Relaxed structures from a DFT study of interstitial H near the interface of h-BN on monolayer MoS2

They can include metastable forms and reference structures, such as a clean host or a free molecule. Learned potentials proposed many of the starting structures, and made any amorphous part.

A periodic cell (B126HMo26N126S52, charge +1), relaxed in r2SCAN+rVV10:
331
Lattice="11.4384 0 0 0 19.8119 0 0 0 16.3476" pbc="T T T"
S 1.606 0.45 1.513
S 9.96 1.214 1.514
S 6.88 1.976 1.516
S 3.805 2.738 1.517
S 0.725 3.5 1.516
S 9.081 4.264 1.518
S 6.003 5.025 1.519
S 2.928 5.787 1.519
S 11.286 6.55 1.519
S 8.203 7.312 1.519
S 5.127 8.071 1.519
S 2.049 8.834 1.519
S 10.406 9.596 1.519
S 7.326 10.354 1.518
S 4.246 11.115 1.518
S 1.166 11.878 1.518
S 9.526 12.639 1.518
S 6.445 13.398 1.517
S 3.364 14.162 1.517
S 0.285 14.924 1.515
S 8.644 15.686 1.514
S 5.564 16.45 1.516
S 2.485 17.212 1.513
S 10.842 17.973 1.512
S 7.761 18.738 1.513
S 4.684 19.5 1.515
Mo 8.2 0.702 3.07
Mo 5.122 1.466 3.072
Mo 2.044 2.23 3.072
Mo 10.403 2.993 3.072
Mo 7.322 3.753 3.073
Mo 4.245 4.515 3.074
Mo 1.167 5.278 3.075
Mo 9.524 6.041 3.075
Mo 6.445 6.802 3.075
Mo 3.368 7.564 3.076
Mo 0.288 8.327 3.075
Mo 8.645 9.088 3.075
Mo 5.566 9.847 3.075
Mo 2.487 10.61 3.075
Mo 10.846 11.372 3.074
Mo 7.765 12.132 3.074
Mo 4.685 12.893 3.074
Mo 1.605 13.656 3.073
Mo 9.964 14.419 3.072
Mo 6.884 15.179 3.072
Mo 3.804 15.942 3.072
Mo 0.727 16.702 3.068
Mo 9.079 17.466 3.068
Mo 6.003 18.229 3.072
Mo 2.924 18.989 3.07
Mo 11.282 19.754 3.063
S 1.605 0.448 4.621
S 9.959 1.212 4.62
S 6.881 1.974 4.627
S 3.804 2.736 4.628
S 0.725 3.499 4.628
S 9.081 4.262 4.629
S 6.004 5.024 4.63
S 2.928 5.786 4.631
S 11.285 6.55 4.631
S 8.204 7.312 4.631
S 5.127 8.072 4.632
S 2.049 8.835 4.632
S 10.406 9.597 4.631
S 7.326 10.355 4.631
S 4.246 11.116 4.631
S 1.166 11.88 4.63
S 9.526 12.641 4.629
S 6.445 13.4 4.629
S 3.363 14.163 4.629
S 0.285 14.926 4.626
S 8.644 15.688 4.626
S 5.564 16.45 4.628
S 2.483 17.212 4.626
S 10.841 17.97 4.615
S 7.762 18.737 4.626
S 4.683 19.499 4.626
H 11.21 19.513 6.576
N 11.212 19.513 7.619
B 0.057 1.178 7.913
B 4.951 6.776 7.949
N 6.314 7.244 7.941
N 3.861 7.717 7.949
B 6.586 8.661 7.937
B 4.134 9.133 7.939
N 7.947 9.132 7.95
N 5.496 9.604 7.928
N 3.045 10.075 7.948
B 10.666 16.669 7.949
N 0.595 17.148 7.946
B 0.911 18.523 7.89
B 9.788 19.016 7.891
B 4.945 0.165 7.99
N 8.756 0.167 7.955
B 2.503 0.644 7.96
N 6.305 0.639 7.981
N 3.854 1.111 7.968
N 1.407 1.59 7.975
B 9.027 1.591 7.972
B 6.579 2.056 7.969
N 10.397 2.061 7.995
B 4.131 2.532 7.974
N 7.946 2.526 7.982
B 1.685 3.018 8.026
N 5.493 2.998 7.961
N 3.043 3.474 8.006
B 8.218 3.948 8.009
B 5.767 4.417 7.965
B 3.317 4.894 8.001
N 7.13 4.885 7.983
N 4.678 5.359 7.964
N 2.226 5.832 8.03
B 7.403 6.304 7.98
N 8.764 6.774 8.014
B 2.499 7.249 7.994
B 0.048 7.72 8.026
N 1.409 8.189 7.999
B 9.036 8.19 7.988
N 10.397 8.661 7.998
B 1.683 9.604 7.965
B 10.67 10.076 7.965
N 0.593 10.548 7.955
B 8.219 10.548 7.954
B 5.769 11.019 7.962
N 9.581 11.021 7.952
B 3.318 11.489 7.97
N 7.13 11.492 7.97
B 0.867 11.961 7.957
N 4.679 11.962 7.991
N 2.228 12.433 7.977
B 9.852 12.434 7.959
B 7.401 12.905 8.006
N 11.215 12.908 7.953
B 4.951 13.373 8.036
N 8.763 13.38 7.99
B 2.503 13.843 8.01
B 0.05 14.317 7.968
N 1.411 14.79 7.996
B 9.031 14.789 7.999
N 10.396 15.267 7.967
N 7.942 15.734 8.041
B 1.692 16.192 8.001
N 3.044 16.675 8.037
B 8.202 17.141 8.017
N 9.573 17.622 7.955
B 3.325 18.082 8.017
N 7.123 18.091 8.027
N 4.675 18.562 8.028
N 2.227 19.034 7.96
B 7.382 19.504 7.994
B 10.669 3.49 8.054
N 0.592 3.947 8.067
N 9.58 4.417 8.059
B 0.866 5.368 8.063
B 9.853 5.837 8.054
N 11.214 6.304 8.069
N 6.312 13.848 8.052
N 3.862 14.318 8.053
B 6.58 15.258 8.065
B 4.136 15.727 8.064
N 5.493 16.204 8.08
B 5.761 17.614 8.051
B 8.761 0.166 11.246
N 2.498 0.636 11.244
N 0.047 1.108 11.227
B 1.41 1.581 11.247
N 9.034 1.58 11.242
B 10.395 2.054 11.246
N 1.681 2.994 11.25
N 10.668 3.466 11.249
N 10.668 16.674 11.242
B 0.592 17.144 11.246
B 9.578 17.616 11.246
N 0.864 18.562 11.228
B 2.228 19.033 11.248
N 9.852 19.033 11.227
B 11.213 19.505 11.241
N 4.949 0.165 11.258
B 6.311 0.638 11.26
B 3.861 1.109 11.258
N 6.583 2.052 11.256
N 4.132 2.523 11.257
B 7.944 2.525 11.256
B 5.494 2.997 11.261
B 3.043 3.468 11.259
B 0.592 3.94 11.256
N 8.217 3.938 11.255
N 5.766 4.41 11.258
B 9.578 4.412 11.257
N 3.315 4.881 11.258
B 7.127 4.883 11.259
N 0.864 5.353 11.257
B 4.676 5.355 11.26
B 2.225 5.826 11.259
N 9.851 5.825 11.257
N 7.399 6.297 11.257
B 11.212 6.298 11.259
N 4.949 6.768 11.257
B 8.761 6.769 11.258
N 2.498 7.24 11.257
B 6.31 7.241 11.258
N 0.046 7.712 11.256
B 3.859 7.712 11.257
B 1.408 8.184 11.257
N 9.034 8.184 11.255
N 6.582 8.655 11.255
B 10.395 8.655 11.257
N 4.131 9.127 11.255
B 7.944 9.127 11.256
N 1.68 9.599 11.255
B 5.493 9.598 11.256
B 3.042 10.07 11.256
N 10.668 10.07 11.254
B 0.591 10.541 11.256
N 8.217 10.542 11.254
N 5.766 11.014 11.255
B 9.578 11.013 11.255
N 3.314 11.485 11.255
B 7.127 11.485 11.256
N 0.863 11.957 11.255
B 4.676 11.956 11.257
B 2.225 12.428 11.258
N 9.851 12.429 11.254
N 7.4 12.9 11.256
B 11.212 12.899 11.256
N 4.949 13.372 11.258
B 8.761 13.37 11.257
N 2.497 13.844 11.257
B 6.31 13.843 11.26
N 0.046 14.316 11.253
B 3.859 14.315 11.261
B 1.408 14.785 11.257
N 9.034 14.787 11.254
N 6.583 15.259 11.26
B 10.395 15.257 11.254
N 4.132 15.731 11.26
B 7.944 15.729 11.259
N 1.68 16.203 11.25
B 5.494 16.202 11.264
B 3.043 16.673 11.259
N 8.218 17.146 11.251
N 5.767 17.619 11.261
N 3.315 18.09 11.253
B 7.128 18.089 11.259
B 4.678 18.562 11.262
N 7.401 19.505 11.251
N 11.212 6.293 14.445
N 5.492 16.199 14.444
B 4.947 0.16 14.537
N 8.76 0.161 14.548
B 2.496 0.633 14.543
N 6.309 0.632 14.545
B 0.046 1.106 14.533
N 3.858 1.105 14.547
N 1.407 1.577 14.525
B 9.033 1.577 14.529
B 6.582 2.048 14.548
N 10.395 2.049 14.505
B 4.13 2.521 14.545
N 7.944 2.52 14.527
B 1.679 2.993 14.498
N 3.041 3.464 14.517
B 10.668 3.465 14.47
N 0.59 3.936 14.455
B 8.217 3.936 14.506
B 5.765 4.407 14.548
N 9.578 4.407 14.461
B 3.313 4.88 14.517
N 7.128 4.878 14.529
B 0.862 5.351 14.457
N 4.675 5.35 14.549
N 2.223 5.822 14.486
B 9.851 5.822 14.462
B 7.4 6.293 14.531
N 8.761 6.764 14.496
B 2.496 7.237 14.517
B 0.045 7.708 14.485
N 1.406 8.18 14.509
B 9.034 8.18 14.52
N 10.395 8.651 14.509
B 1.679 9.595 14.541
B 10.667 10.066 14.54
N 0.59 10.538 14.549
B 5.765 11.012 14.543
B 3.315 11.483 14.537
N 7.127 11.484 14.534
N 4.676 11.955 14.515
N 2.225 12.426 14.531
B 9.85 12.426 14.546
B 7.398 12.898 14.502
B 4.949 13.369 14.475
N 8.76 13.37 14.518
B 2.498 13.84 14.506
N 6.31 13.842 14.459
B 0.046 14.312 14.544
N 3.859 14.312 14.463
N 1.409 14.784 14.525
B 9.032 14.784 14.514
B 6.581 15.256 14.456
N 10.394 15.256 14.542
B 4.131 15.727 14.461
N 7.943 15.728 14.482
B 1.681 16.198 14.525
N 3.042 16.67 14.491
B 8.215 17.142 14.511
B 5.764 17.613 14.482
N 9.576 17.614 14.549
B 3.314 18.085 14.514
N 7.125 18.085 14.503
N 4.675 18.557 14.505
N 2.225 19.029 14.546
B 7.398 19.5 14.535
N 5.492 2.991 14.555
B 4.948 6.765 14.562
N 6.31 7.236 14.568
N 3.857 7.708 14.56
B 6.583 8.652 14.57
B 4.131 9.124 14.568
N 7.944 9.123 14.556
N 5.493 9.596 14.577
N 3.041 10.068 14.558
B 8.216 10.539 14.55
N 9.578 11.011 14.552
B 0.863 11.954 14.55
N 11.212 12.898 14.554
B 10.666 16.67 14.553
N 0.591 17.142 14.557
B 0.863 18.557 14.56
B 9.849 19.03 14.557
N 11.212 19.502 14.563

A periodic cell (B126HMo26N126S52, charge +1), relaxed in r2SCAN+rVV10:
331
Lattice="11.4384 0 0 0 19.8119 0 0 0 16.3476" pbc="T T T"
S 6.934 1.976 1.544
S 3.846 2.745 1.532
S 0.768 3.508 1.54
S 9.142 4.266 1.539
S 6.06 5.028 1.526
S 2.98 5.796 1.52
S 11.341 6.562 1.519
S 8.258 7.324 1.513
S 5.182 8.083 1.51
S 2.104 8.848 1.509
S 10.462 9.613 1.508
S 7.381 10.372 1.506
S 4.301 11.132 1.506
S 1.221 11.897 1.508
S 9.581 12.661 1.51
S 6.5 13.42 1.51
S 3.417 14.183 1.513
S 0.338 14.95 1.52
S 8.698 15.713 1.523
S 5.614 16.47 1.524
S 2.53 17.232 1.531
S 7.813 18.758 1.541
S 4.727 19.51 1.535
S 1.632 0.454 1.558
S 10.009 1.224 1.591
S 10.899 18.009 1.554
Mo 8.231 0.702 3.12
Mo 5.162 1.477 3.091
Mo 2.09 2.245 3.097
Mo 10.466 3.023 3.12
Mo 7.375 3.764 3.091
Mo 4.296 4.53 3.081
Mo 1.221 5.296 3.085
Mo 9.578 6.064 3.078
Mo 6.499 6.817 3.071
Mo 3.423 7.58 3.069
Mo 0.344 8.345 3.068
Mo 8.7 9.106 3.064
Mo 5.622 9.863 3.063
Mo 2.543 10.626 3.063
Mo 10.9 11.389 3.064
Mo 7.82 12.149 3.064
Mo 4.739 12.908 3.066
Mo 1.659 13.67 3.069
Mo 10.017 14.434 3.073
Mo 6.936 15.194 3.074
Mo 3.854 15.955 3.08
Mo 0.779 16.714 3.092
Mo 9.129 17.481 3.094
Mo 6.051 18.238 3.092
Mo 2.975 18.998 3.099
Mo 11.329 19.765 3.137
S 3.854 2.76 4.645
S 9.125 4.313 4.65
S 6.054 5.047 4.636
S 2.986 5.812 4.634
S 11.34 6.58 4.633
S 8.255 7.339 4.627
S 5.181 8.091 4.624
S 2.105 8.854 4.623
S 10.46 9.616 4.621
S 7.38 10.372 4.62
S 4.301 11.129 4.621
S 1.221 11.891 4.622
S 9.579 12.652 4.623
S 6.498 13.409 4.625
S 3.417 14.169 4.628
S 0.338 14.924 4.634
S 8.693 15.689 4.636
S 5.614 16.452 4.638
S 2.54 17.213 4.649
S 4.735 19.508 4.649
S 1.698 0.471 4.663
S 6.899 1.996 4.654
S 0.794 3.534 4.66
S 10.885 17.934 4.66
S 7.798 18.728 4.662
S 9.88 1.347 4.775
H 10.888 0.353 5.017
B 4.932 6.767 7.94
N 6.295 7.237 7.934
N 3.842 7.71 7.932
B 6.567 8.654 7.93
B 4.115 9.126 7.927
N 7.929 9.125 7.941
N 5.477 9.598 7.918
N 3.026 10.069 7.935
N 0.575 10.54 7.943
B 8.2 10.541 7.946
N 9.562 11.012 7.941
B 0.848 11.955 7.949
N 11.197 12.899 7.943
N 0.575 17.144 7.947
B 0.849 18.558 7.949
N 11.196 19.505 7.93
B 4.931 0.161 7.987
N 8.745 0.163 7.97
B 2.481 0.634 7.979
N 6.293 0.634 7.977
B 0.031 1.109 7.994
N 3.842 1.106 7.971
N 1.392 1.579 7.995
B 9.017 1.579 8.007
B 6.566 2.049 7.981
N 10.38 2.05 8.023
B 4.115 2.522 7.977
N 7.929 2.521 8.002
B 1.664 2.995 8.024
N 5.477 2.993 7.966
N 3.025 3.465 7.997
B 8.201 3.938 8.023
B 5.75 4.409 7.97
B 3.297 4.881 7.991
N 7.112 4.879 7.989
N 4.66 5.351 7.957
N 2.208 5.824 8.013
B 7.384 6.295 7.98
N 8.746 6.766 8.009
B 2.48 7.239 7.978
B 0.03 7.71 8.012
N 1.391 8.181 7.981
B 9.018 8.181 7.981
N 10.379 8.653 7.985
B 1.664 9.597 7.952
B 10.651 10.068 7.955
B 5.75 11.013 7.955
B 3.299 11.484 7.963
N 7.111 11.485 7.96
N 4.661 11.957 7.983
N 2.21 12.428 7.969
B 9.834 12.428 7.951
B 7.383 12.9 7.995
B 4.933 13.371 8.028
N 8.744 13.372 7.976
B 2.483 13.842 8.002
N 6.294 13.843 8.038
B 0.031 14.313 7.96
N 3.844 14.314 8.043
N 1.393 14.785 7.982
B 9.016 14.786 7.985
B 6.565 15.257 8.047
N 10.379 15.258 7.956
N 7.927 15.729 8.017
B 1.666 16.199 7.987
N 3.026 16.671 8.021
B 10.651 16.671 7.953
B 8.198 17.143 7.997
B 5.748 17.614 8.033
N 9.561 17.616 7.954
B 3.299 18.085 8.003
N 7.11 18.087 8.007
N 4.659 18.558 8.011
N 2.209 19.03 7.966
B 9.832 19.03 7.956
B 7.381 19.501 7.987
B 10.652 3.467 8.059
N 0.575 3.937 8.062
N 9.563 4.408 8.061
B 0.847 5.353 8.053
B 9.835 5.824 8.051
N 11.196 6.295 8.057
B 4.116 15.727 8.05
N 5.476 16.2 8.062
N 0.029 7.71 11.249
B 3.842 7.71 11.248
B 1.391 8.182 11.248
N 9.016 8.182 11.247
N 6.565 8.653 11.245
B 10.378 8.653 11.246
N 4.114 9.125 11.243
B 7.927 9.125 11.244
N 1.663 9.597 11.243
B 5.476 9.597 11.243
B 3.025 10.069 11.243
N 10.65 10.069 11.243
B 0.574 10.54 11.243
N 8.199 10.54 11.242
N 5.748 11.012 11.242
B 9.561 11.012 11.243
N 3.297 11.483 11.243
B 7.11 11.483 11.243
N 0.846 11.955 11.244
B 4.659 11.955 11.244
B 2.208 12.427 11.245
N 9.833 12.427 11.245
N 7.382 12.898 11.246
B 11.195 12.898 11.247
N 4.931 13.37 11.248
B 8.744 13.37 11.249
N 2.48 13.842 11.25
N 4.931 0.163 11.274
B 8.744 0.163 11.276
N 2.48 0.634 11.274
B 6.293 0.634 11.275
N 0.029 1.106 11.275
B 3.842 1.106 11.274
B 1.391 1.578 11.275
N 9.016 1.578 11.276
N 6.565 2.049 11.274
B 10.378 2.05 11.275
N 4.114 2.521 11.271
B 7.927 2.521 11.274
N 1.663 2.993 11.271
B 5.476 2.993 11.27
B 3.025 3.465 11.269
N 10.65 3.464 11.271
B 0.574 3.937 11.268
N 8.199 3.936 11.268
N 5.748 4.408 11.264
B 9.561 4.408 11.267
N 3.297 4.88 11.262
B 7.11 4.88 11.262
N 0.846 5.351 11.261
B 4.659 5.352 11.259
B 2.208 5.823 11.258
N 9.833 5.823 11.259
N 7.382 6.295 11.255
B 11.195 6.295 11.257
N 4.931 6.766 11.252
B 8.744 6.767 11.254
N 2.48 7.238 11.251
B 6.293 7.238 11.25
B 6.293 13.842 11.25
N 0.029 14.314 11.252
B 3.842 14.313 11.252
B 1.391 14.785 11.255
N 9.017 14.785 11.255
N 6.565 15.257 11.256
B 10.378 15.257 11.258
N 4.114 15.729 11.258
B 7.927 15.729 11.259
N 1.663 16.201 11.261
B 5.476 16.2 11.261
B 3.025 16.672 11.263
N 10.65 16.672 11.264
B 0.574 17.144 11.266
N 8.2 17.144 11.266
N 5.748 17.616 11.267
B 9.561 17.615 11.268
N 3.297 18.088 11.269
B 7.11 18.087 11.27
N 0.846 18.559 11.271
B 4.659 18.559 11.271
B 2.208 19.031 11.272
N 9.834 19.031 11.273
N 7.383 19.503 11.274
B 11.195 19.503 11.275
N 10.378 2.05 14.546
B 1.662 2.994 14.525
N 3.024 3.465 14.542
B 10.65 3.465 14.495
N 0.573 3.937 14.483
B 8.2 3.937 14.517
N 9.561 4.407 14.477
B 3.296 4.881 14.531
N 7.111 4.879 14.534
B 0.845 5.352 14.47
N 2.206 5.823 14.499
B 9.833 5.823 14.465
B 7.383 6.295 14.526
N 11.194 6.294 14.453
N 8.744 6.765 14.491
B 2.479 7.238 14.52
B 0.028 7.709 14.482
N 1.389 8.181 14.509
B 9.016 8.181 14.509
N 10.377 8.652 14.502
N 7.927 9.124 14.543
B 1.662 9.596 14.532
N 3.024 10.069 14.547
B 10.65 10.068 14.529
N 0.573 10.54 14.54
B 8.199 10.54 14.536
B 5.748 11.013 14.527
N 9.561 11.012 14.542
B 3.298 11.484 14.52
N 7.11 11.485 14.522
B 0.847 11.955 14.537
N 4.659 11.956 14.5
N 2.208 12.427 14.517
B 9.833 12.427 14.538
B 7.381 12.9 14.494
N 11.195 12.899 14.548
B 4.931 13.371 14.463
N 8.743 13.371 14.517
B 2.481 13.842 14.496
N 6.293 13.843 14.456
B 0.029 14.313 14.545
N 3.842 14.314 14.457
N 1.392 14.785 14.527
B 9.015 14.785 14.524
B 6.564 15.257 14.463
B 4.114 15.728 14.465
N 7.926 15.729 14.502
B 1.664 16.199 14.537
N 5.475 16.201 14.458
N 3.025 16.671 14.506
B 8.198 17.143 14.54
B 5.747 17.614 14.503
B 3.297 18.086 14.535
N 7.109 18.087 14.538
N 4.658 18.558 14.53
B 4.93 0.161 14.561
N 8.743 0.163 14.59
B 2.48 0.634 14.572
N 6.292 0.634 14.575
B 0.029 1.107 14.571
N 3.841 1.106 14.576
N 1.39 1.579 14.563
B 9.017 1.578 14.561
B 6.565 2.049 14.569
B 4.113 2.522 14.566
N 7.927 2.521 14.552
N 5.476 2.993 14.574
B 5.748 4.409 14.556
N 4.658 5.351 14.559
B 4.931 6.767 14.561
N 6.293 7.238 14.562
N 3.841 7.71 14.56
B 6.565 8.653 14.557
B 4.114 9.126 14.558
N 5.476 9.598 14.565
N 10.377 15.257 14.558
B 10.65 16.671 14.578
N 0.574 17.143 14.587
N 9.56 17.615 14.59
B 0.846 18.558 14.591
N 2.208 19.03 14.579
B 9.833 19.03 14.597
B 7.381 19.502 14.567
N 11.195 19.503 14.607

A periodic cell (B126HMo26N126S52, charge -1), relaxed in r2SCAN+rVV10:
331
Lattice="11.4384 0 0 0 19.8119 0 0 0 16.3476" pbc="T T T"
S 7.914 0.835 1.439
S 8.82 17.498 1.435
S 4.86 1.569 1.505
S 7.085 3.85 1.51
S 4.003 4.609 1.513
S 0.917 5.359 1.528
S 9.289 6.111 1.529
S 6.202 6.887 1.517
S 3.113 7.649 1.52
S 0.035 8.407 1.522
S 8.4 9.165 1.519
S 5.315 9.931 1.516
S 2.23 10.7 1.519
S 10.595 11.456 1.517
S 7.517 12.211 1.51
S 4.43 12.981 1.514
S 1.353 13.76 1.524
S 9.721 14.498 1.505
S 6.625 15.249 1.493
S 3.547 16.031 1.515
S 0.489 16.826 1.545
S 5.747 18.318 1.484
S 2.662 19.09 1.543
S 11.072 0.042 1.571
S 1.792 2.312 1.55
S 10.19 3.059 1.551
Mo 9.211 19.314 2.888
Mo 6.197 0.295 3.033
Mo 10.142 16.286 3.05
Mo 7.078 17.036 3.026
Mo 3.139 1.057 3.092
Mo 8.392 2.561 3.055
Mo 5.326 3.339 3.064
Mo 2.257 4.108 3.08
Mo 10.607 4.847 3.094
Mo 7.518 5.619 3.074
Mo 4.443 6.384 3.072
Mo 1.357 7.141 3.079
Mo 9.718 7.899 3.078
Mo 6.637 8.664 3.073
Mo 3.555 9.429 3.073
Mo 0.473 10.189 3.075
Mo 8.836 10.947 3.071
Mo 5.755 11.711 3.068
Mo 2.672 12.479 3.073
Mo 11.03 13.234 3.071
Mo 7.956 13.994 3.056
Mo 4.875 14.759 3.063
Mo 1.797 15.534 3.085
Mo 4.014 17.809 3.06
Mo 0.075 1.799 3.159
Mo 0.94 18.599 3.155
S 7.995 0.755 4.565
S 4.914 1.559 4.625
S 7.086 3.832 4.619
S 4.021 4.61 4.63
S 0.928 5.367 4.641
S 9.277 6.122 4.635
S 6.2 6.887 4.631
S 3.119 7.65 4.629
S 0.036 8.411 4.632
S 8.397 9.171 4.629
S 5.317 9.937 4.627
S 2.233 10.701 4.628
S 10.591 11.46 4.629
S 7.517 12.225 4.62
S 4.438 12.987 4.623
S 1.351 13.748 4.628
S 9.708 14.515 4.612
S 6.644 15.277 4.606
S 3.57 16.035 4.625
S 0.459 16.783 4.645
S 8.845 17.6 4.561
S 5.786 18.32 4.589
S 1.865 2.363 4.66
S 10.14 3.076 4.652
S 2.761 19.071 4.65
S 0.043 0.155 5.046
H 10.204 19.602 5.246
N 5.158 3.365 7.937
B 5.43 4.78 7.949
B 10.332 10.441 7.946
N 9.241 11.384 7.943
B 0.528 12.328 7.946
B 9.514 12.8 7.927
N 10.877 13.271 7.923
N 8.425 13.743 7.933
B 11.149 14.688 7.944
B 8.698 15.159 7.947
B 6.247 15.63 7.944
N 5.158 16.573 7.944
B 7.064 0.063 8.005
B 4.613 0.535 7.967
B 2.161 1.006 8.035
N 5.975 1.006 7.972
N 3.522 1.478 7.976
B 8.698 1.949 8.04
B 6.247 2.421 7.96
B 3.795 2.892 7.953
N 7.609 2.892 7.988
B 1.344 3.363 8.002
N 2.706 3.837 7.963
B 10.332 3.835 8.004
N 0.255 4.307 7.99
B 7.881 4.307 7.966
N 9.243 4.779 7.972
B 2.979 5.252 7.964
N 6.792 5.252 7.956
B 0.528 5.723 7.965
N 4.341 5.725 7.969
N 1.89 6.196 7.975
B 9.514 6.195 7.954
B 7.063 6.668 7.975
N 10.877 6.667 7.952
B 4.613 7.139 8.007
N 8.425 7.139 7.964
B 2.163 7.611 7.997
N 5.974 7.612 8.016
N 3.524 8.083 8.034
B 11.15 8.082 7.957
N 1.073 8.554 7.987
B 8.697 8.555 7.968
B 6.246 9.026 8.029
N 10.059 9.026 7.952
B 3.796 9.498 8.048
N 7.607 9.498 8.002
B 1.346 9.969 7.992
N 2.707 10.44 8.035
N 0.256 10.912 7.957
B 7.879 10.913 7.98
B 5.429 11.384 8.029
B 2.979 11.855 8.01
N 6.79 11.856 7.998
N 4.34 12.327 8.02
N 1.89 12.799 7.971
B 7.063 13.271 7.959
B 4.612 13.742 7.974
B 2.161 14.215 7.957
N 5.973 14.214 7.957
N 3.523 14.686 7.958
N 1.072 15.159 7.957
N 10.06 15.632 7.967
B 3.795 16.102 7.951
N 7.609 16.102 7.958
B 1.344 16.575 7.991
N 2.706 17.046 7.98
B 10.332 17.046 8.024
B 7.882 17.517 7.996
B 5.43 17.989 7.959
B 2.978 18.461 8.002
N 6.793 18.46 7.989
N 4.34 18.932 7.972
N 10.875 0.063 8.144
N 8.426 0.534 8.065
B 11.149 1.478 8.098
N 1.071 1.95 8.063
N 10.059 2.421 8.064
N 5.157 9.969 8.06
N 0.255 17.518 8.05
N 9.243 17.989 8.055
B 0.528 18.933 8.094
N 1.89 19.404 8.069
B 9.514 19.403 8.1
B 5.968 7.612 11.25
B 3.517 8.084 11.25
N 8.692 8.556 11.249
N 6.241 9.027 11.247
B 10.053 9.028 11.248
N 3.789 9.499 11.246
B 7.602 9.499 11.246
N 1.338 9.971 11.247
B 5.151 9.971 11.245
B 2.7 10.443 11.246
N 10.325 10.443 11.246
B 0.249 10.915 11.246
N 7.875 10.915 11.243
N 5.423 11.386 11.243
B 9.236 11.386 11.244
N 2.972 11.858 11.244
B 6.785 11.858 11.242
N 0.521 12.33 11.245
B 4.334 12.33 11.243
B 1.883 12.802 11.246
N 9.508 12.801 11.243
N 7.057 13.273 11.241
B 10.87 13.273 11.246
N 4.606 13.745 11.243
B 8.419 13.745 11.243
N 2.155 14.216 11.248
B 5.968 14.217 11.242
B 3.517 14.688 11.248
N 11.142 14.688 11.25
N 8.691 15.16 11.245
N 6.24 15.632 11.244
B 7.602 16.104 11.247
B 5.151 16.575 11.25
N 7.057 0.065 11.258
B 10.87 0.065 11.274
N 4.606 0.537 11.263
B 8.419 0.537 11.264
N 2.155 1.009 11.276
B 5.968 1.008 11.259
B 3.517 1.48 11.268
N 11.142 1.481 11.277
B 1.066 1.952 11.276
N 8.691 1.952 11.265
N 6.24 2.424 11.259
B 10.053 2.424 11.271
N 3.789 2.896 11.265
B 7.602 2.895 11.26
N 1.338 3.367 11.272
B 5.151 3.367 11.26
B 2.7 3.839 11.266
N 10.325 3.839 11.267
B 0.249 4.311 11.268
N 7.874 4.311 11.258
N 5.423 4.782 11.256
B 9.236 4.782 11.261
N 2.972 5.254 11.26
B 6.785 5.254 11.255
N 0.521 5.726 11.261
B 4.334 5.726 11.256
B 1.883 6.197 11.258
N 9.508 6.197 11.256
N 7.058 6.669 11.252
B 10.87 6.669 11.256
N 4.606 7.141 11.251
B 8.419 7.141 11.252
N 2.155 7.613 11.252
N 11.142 8.084 11.251
B 1.066 8.556 11.25
B 1.066 15.16 11.253
B 10.053 15.632 11.252
N 3.789 16.103 11.252
N 1.338 16.575 11.261
B 2.7 17.047 11.261
N 10.325 17.046 11.259
B 0.249 17.518 11.266
N 7.874 17.518 11.252
N 5.423 17.99 11.254
B 9.236 17.99 11.261
N 2.972 18.462 11.267
B 6.785 18.462 11.255
N 0.521 18.933 11.275
B 4.334 18.933 11.261
B 1.883 19.405 11.274
N 9.508 19.405 11.267
N 10.862 0.066 14.449
B 3.782 9.5 14.445
N 5.143 9.972 14.43
B 9.502 19.406 14.448
B 7.051 0.066 14.496
N 8.412 0.537 14.451
B 2.146 1.009 14.527
N 5.961 1.009 14.532
B 11.134 1.48 14.481
N 1.057 1.953 14.51
B 8.684 1.951 14.486
B 6.234 2.423 14.547
N 10.045 2.424 14.485
N 7.595 2.895 14.522
B 1.33 3.367 14.546
B 10.317 3.838 14.531
N 0.241 4.311 14.546
B 7.867 4.31 14.544
N 9.228 4.782 14.546
N 6.778 5.256 14.548
N 4.327 5.728 14.538
N 1.876 6.199 14.541
B 7.049 6.671 14.527
B 4.599 7.142 14.495
N 8.411 7.143 14.54
B 2.149 7.614 14.508
N 5.961 7.615 14.483
N 3.51 8.085 14.465
B 11.136 8.085 14.546
N 1.06 8.557 14.513
B 8.683 8.557 14.531
B 6.232 9.029 14.465
N 10.046 9.029 14.545
N 7.594 9.501 14.492
B 1.332 9.972 14.502
N 2.693 10.443 14.456
B 10.318 10.444 14.546
N 0.242 10.915 14.534
B 7.866 10.916 14.508
B 5.415 11.387 14.455
N 9.228 11.387 14.545
B 2.965 11.858 14.478
N 6.776 11.858 14.483
B 0.514 12.33 14.544
N 4.326 12.33 14.463
N 1.876 12.801 14.52
B 7.049 13.274 14.518
B 4.598 13.745 14.507
N 8.411 13.746 14.547
B 2.148 14.217 14.539
N 5.96 14.216 14.517
N 3.509 14.688 14.533
N 1.058 15.161 14.547
B 8.684 15.162 14.535
B 6.233 15.633 14.533
N 10.046 15.634 14.529
B 3.782 16.105 14.549
N 7.595 16.105 14.517
B 1.33 16.578 14.532
N 5.144 16.576 14.545
N 2.692 17.049 14.542
B 10.318 17.049 14.491
N 0.241 17.521 14.49
B 7.869 17.52 14.493
B 5.417 17.992 14.539
N 9.23 17.991 14.453
B 2.964 18.464 14.537
N 6.779 18.463 14.501
B 0.513 18.936 14.482
N 4.327 18.935 14.545
N 1.874 19.407 14.505
B 4.599 0.538 14.55
N 3.508 1.481 14.557
B 3.781 2.896 14.573
N 5.144 3.368 14.574
N 2.692 3.84 14.569
B 5.416 4.783 14.558
B 2.965 5.255 14.554
B 0.514 5.726 14.556
B 9.501 6.198 14.557
N 10.863 6.67 14.559
B 9.501 12.803 14.558
N 10.863 13.274 14.567
B 11.135 14.69 14.553
